Relaxed point defects in CdAl2Se4 (I-4)

Each is one defect in a periodic cell, named by the atoms that it adds and removes. Nearby atoms may have rearranged, and its site needn't be the most stable one. Unless it was free, the lattice is the bulk crystal's, which may come from another functional.

One Cd vacancy (Al18Cd8Se36, net moment 2 μB), relaxed in r2SCAN+rVV10:
62
Lattice="0 0 -10.7146 8.6632 -8.6632 -5.3573 -17.3264 0 10.7146" pbc="T T T"
Se 7.3 -7.372 -12.206
Al 2.932 -8.649 -10.702
Cd -0.005 -5.779 -10.702
Cd 5.775 -5.774 -10.746
Al 2.862 -2.866 -10.715
Se -1.422 -1.443 -9.451
Se -1.587 -7.325 -9.241
Se 4.259 -7.31 -9.214
Se 1.572 -4.243 -9.229
Al -0.005 -2.826 -8.095
Al 5.837 -8.658 -7.977
Se -1.353 -4.404 -6.858
Se -4.42 -7.091 -6.843
Se 1.339 -7.077 -6.831
Se 4.435 -4.483 -6.838
Se -4.385 -1.308 -6.841
Se 7.22 -7.241 -6.621
Cd 2.885 -8.658 -5.37
Al -5.797 -5.801 -5.357
Al -0.014 -5.731 -5.37
Cd 2.888 -2.89 -5.388
Al 0 0 -5.357
Cd -8.658 -2.885 -5.344
Cd -2.89 -2.888 -5.326
Se -7.241 -7.22 -4.093
Se -1.324 -7.108 -3.903
Se 4.439 -7.12 -3.881
Se -10.235 -4.42 -3.872
Se -4.483 -4.435 -3.876
Se 1.308 -4.385 -3.874
Se -1.291 -1.363 -3.866
Se -7.077 -1.339 -3.884
Al -8.658 -5.837 -2.737
Al -2.906 -5.785 -2.677
Al 2.879 -5.757 -2.68
Al -8.663 0 -2.679
Se -4.278 -7.355 -1.483
Se 1.556 -7.339 -1.454
Se -7.31 -4.259 -1.501
Se -13.098 -4.181 -1.481
Se -1.544 -4.225 -1.476
Se -10.002 -1.587 -1.473
Se -4.243 -1.572 -1.486
Cd -5.774 -5.775 0.031
Al -8.649 -2.932 -0.013
Al -2.866 -2.862 0
Cd -11.548 -0.005 -0.013
Se -7.372 -7.3 1.492
Se -9.971 -4.278 1.483
Se -4.181 -4.228 1.481
Se -7.339 -1.556 1.454
Se -13.102 -1.544 1.476
Al -11.542 -2.906 2.677
Al -5.757 -2.879 2.68
Se -7.12 -4.439 3.881
Se -15.963 -1.291 3.866
Se -10.219 -1.324 3.903
Al -11.525 -5.797 5.357
Al -11.595 -0.014 5.37
Se -12.922 -1.353 6.858
Al -14.5 -0.005 8.095
Se -15.884 -1.422 9.451
